Relaxed surfaces of ZrRuPo (F-43m)

Miller indices refer to the conventional cell with roughly a = 6.4 Å. A slab's termination, or an adsorbate's site, needn't be the most stable one. Unless it was free, the lattice is the bulk crystal's, which may come from another functional.

A (100) slab (10 Po, 10 Ru and 10 Zr atoms), relaxed in r2SCAN:
30
Lattice="6.4219 0 0 0 6.4219 0 0 0 31.0548" pbc="T T F"
Ru 1.605 4.816 7.942
Po 3.421 0.21 8.91
Po 6.212 3.001 8.91
Zr 3.031 3.391 9.247
Zr 0.18 6.242 9.247
Ru 1.605 1.605 10.741
Ru 4.816 4.816 10.741
Zr 0.003 3.214 12.26
Zr 3.208 6.419 12.26
Po 6.416 0.006 12.357
Po 3.217 3.205 12.357
Ru 4.816 1.605 13.921
Ru 1.605 4.816 13.919
Zr 0.001 0 15.527
Po 3.212 0 15.527
Zr 3.21 3.211 15.527
Po 6.421 3.211 15.527
Ru 1.605 1.605 17.136
Ru 4.816 4.816 17.134
Po 3.217 3.217 18.698
Po 6.416 6.416 18.698
Zr 3.208 0.003 18.795
Zr 0.003 3.208 18.795
Ru 4.816 1.605 20.314
Ru 1.605 4.816 20.314
Zr 0.18 0.18 21.808
Zr 3.031 3.031 21.808
Po 6.212 3.421 22.144
Po 3.421 6.212 22.144
Ru 1.605 1.605 23.112

A (100) slab (5 Po, 5 Ru and 5 Zr atoms), relaxed in r2SCAN with the first 6 atoms held:
15
Lattice="4.541 0 0 0 4.541 0 0 0 29.4493" pbc="T T F"
Zr 0 0 12.316
Po 2.27 2.27 12.316
Ru 0 2.27 13.922
Po 0 0 15.527
Zr 2.27 2.27 15.527
Ru 2.27 0 17.133
Ru 0 2.27 7.744
Po 0 0 9.112
Zr 2.27 2.27 9.096
Ru 2.27 0 10.744
Po 2.27 2.27 18.678
Zr 0 0 18.785
Ru 0 2.27 20.33
Zr 2.27 2.27 21.743
Po 0 0 22.202

A (110) slab (7 Po, 7 Ru and 7 Zr atoms), relaxed in r2SCAN:
21
Lattice="4.541 0 0 0 6.4219 0 0 0 28.623" pbc="T T F"
Po 0 3.382 7.235
Zr 0 0.108 7.701
Ru 2.27 1.585 7.737
Zr 2.27 3.134 9.695
Ru 0 4.837 9.746
Po 2.27 6.341 9.848
Po 0 3.188 12.02
Ru 2.27 1.573 12.058
Zr 0 6.403 12.058
Zr 2.27 3.182 14.311
Ru 0 4.788 14.311
Po 2.27 6.386 14.311
Ru 2.27 1.573 16.565
Po 0 3.188 16.603
Zr 0 6.403 16.565
Po 2.27 6.341 18.775
Zr 2.27 3.134 18.928
Ru 0 4.837 18.877
Zr 0 0.108 20.922
Ru 2.27 1.585 20.886
Po 0 3.382 21.388

A (111) slab (4 Po, 4 Ru and 4 Zr atoms), relaxed in r2SCAN with the first 6 atoms held:
12
Lattice="4.541 0 0 -2.2705 3.9326 0 0 0 27.977" pbc="T T F"
Po 2.27 1.311 11.208
Ru 0 0 12.135
Zr 0 2.622 13.062
Po 0 0 14.915
Ru 0 2.622 15.842
Zr 2.27 1.311 16.769
Po 0 2.622 7.549
Ru 2.27 1.311 8.471
Zr 0 0 9.331
Po 0 2.622 18.635
Ru 2.27 1.311 19.536
Zr 0 0 20.388

A (331) slab (10 Po, 10 Ru and 10 Zr atoms), relaxed in r2SCAN with the first 12 atoms held:
30
Lattice="4.541 0 0 2.2705 9.8969 0 0 0 28.9963" pbc="T T F"
Po 4.541 4.167 11.92
Ru 2.27 2.604 12.288
Zr 4.541 1.042 12.657
Po 2.27 7.813 13.393
Ru 4.541 6.251 13.761
Zr 2.27 4.688 14.13
Po 2.27 1.563 14.866
Ru 0 0 15.235
Zr 4.541 8.334 15.603
Po 4.541 5.209 16.34
Ru 2.27 3.646 16.708
Zr 4.541 2.084 17.076
Po 4.541 3.065 7.424
Ru 2.27 1.577 8.079
Zr 4.541 0.061 8.403
Po 2.27 6.83 8.777
Ru 4.541 5.179 9.382
Zr 2.27 3.65 9.683
Po 2.271 0.492 10.534
Ru 2.271 8.874 10.785
Zr 4.541 7.223 11.097
Po 2.271 8.81 17.811
Ru 4.541 7.327 18.232
Zr 2.271 5.688 18.633
Po 2.27 2.504 19.219
Ru 4.541 1.021 19.62
Zr 4.541 9.344 20.003
Ru 2.27 4.56 20.907
Po 4.541 6.395 20.999
Zr 4.541 3.143 21.249
